Relaxed point defects in AlVO4 (P-1)

Each is one defect in a periodic cell, named by the atoms that it adds and removes. Nearby atoms may have rearranged, and its site needn't be the most stable one. Unless it was free, the lattice is the bulk crystal's, which may come from another functional.

One O vacancy (Al18O71V18, net moment 2 μB), relaxed in r2SCAN+U:
107
Lattice="2.2877 6.0428 8.5739 8.059 -7.5907 0.0031 -6.8932 16.7338 -8.5769" pbc="T T T"
Al -5.183 15.061 -7.783
O -5.345 13.62 -6.529
O -5.208 16.413 -6.471
O -3.587 11.662 -6.156
Al -3.556 13.412 -6.078
O -1.661 13.427 -5.784
O 0.081 11.235 -5.56
O -0.153 8.418 -5.495
V -5.01 17.651 -5.359
V -3.52 10.171 -5.329
O -3.6 14.272 -4.475
Al -0.122 9.832 -4.325
O -1.956 10.274 -4.287
Al -0.154 6.871 -4.217
Al -1.636 14.456 -4.215
O 1.79 10.004 -4.073
O 3.232 2.49 -3.985
O 1.691 6.767 -4.013
O 0.209 14.355 -4.021
V 3.159 6.637 -3.214
O -0.268 8.283 -3.05
O -0.378 5.459 -3.034
O -1.834 13.074 -3.037
O -1.78 15.864 -3.026
V -1.844 11.419 -2.806
O 1.285 3.268 -2.725
O -0.099 10.829 -2.744
Al 1.705 10.917 -2.459
O 1.77 12.698 -2.453
Al 3.139 3.333 -2.395
O 3.208 5.116 -2.442
O 4.856 0.286 -2.113
V -0.111 4.137 -2.076
O 3.344 7.872 -2.096
V -3.126 19.308 -2.086
O 3.495 10.679 -2.008
O 4.897 3.128 -1.863
V 1.529 0.951 -1.312
V 0.025 8.607 -1.331
V -1.487 16.044 -1.304
O 1.494 9.618 -1.15
O -0.096 17.151 -1.174
O 2.933 2.008 -1.116
Al 4.818 1.61 -0.759
Al 3.327 9.205 -0.77
O 1.975 -0.449 -0.566
O 0.157 1.572 -0.588
O 0.305 4.647 -0.573
O -1.365 9.217 -0.627
O -2.851 16.699 -0.611
O -2.748 19.786 -0.562
O 0.433 7.21 -0.548
O -1.094 14.598 -0.544
O 6.222 -4.676 0.597
O 4.583 0.36 0.589
O 4.64 2.885 0.636
O 3.074 7.944 0.588
O 3.218 10.506 0.597
O 3.289 13.555 0.65
O 1.46 15.538 0.581
O 6.38 -1.652 0.651
O 4.89 5.92 0.676
Al 0.189 5.932 0.792
Al -1.359 13.638 1
O 0.472 13.066 1.122
O 3.566 -2.062 1.196
O 2.047 5.516 1.191
V 1.896 14.148 1.344
V 5.009 -1.028 1.365
V 3.485 6.553 1.364
O -1.475 11.983 1.896
O 0.041 4.443 2.018
V 6.641 -4.164 2.099
V 5.086 3.422 2.108
O 0.16 7.252 2.133
V 3.566 11.03 2.113
O -1.285 14.783 2.323
O 1.807 2.448 2.463
Al 1.811 4.222 2.491
O 0.266 10.01 2.466
Al 0.281 11.782 2.459
O 3.691 4.29 2.796
O 2.14 11.897 2.765
O 5.313 -0.751 3.091
O 5.402 2.104 3.053
O 3.776 6.859 3.075
O 3.835 9.707 3.063
V 0.333 8.491 3.246
O 3.352 0.787 4.011
O 1.801 8.375 4.034
O 1.776 5.124 4.082
O 0.2 12.678 4.062
Al 5.179 0.682 4.239
Al 3.657 8.283 4.261
Al 3.691 5.322 4.369
O 7.098 0.875 4.52
O 5.53 5.172 4.544
V 8.556 -2.512 5.368
V 6.99 5.071 5.357
O 3.559 6.745 5.525
O 3.477 3.915 5.568
O 5.171 1.722 5.799
Al 7.023 1.763 6.123
O 7.061 3.551 6.137
O 8.713 -1.274 6.487
O 8.79 1.552 6.588
Al 8.656 0.066 7.81
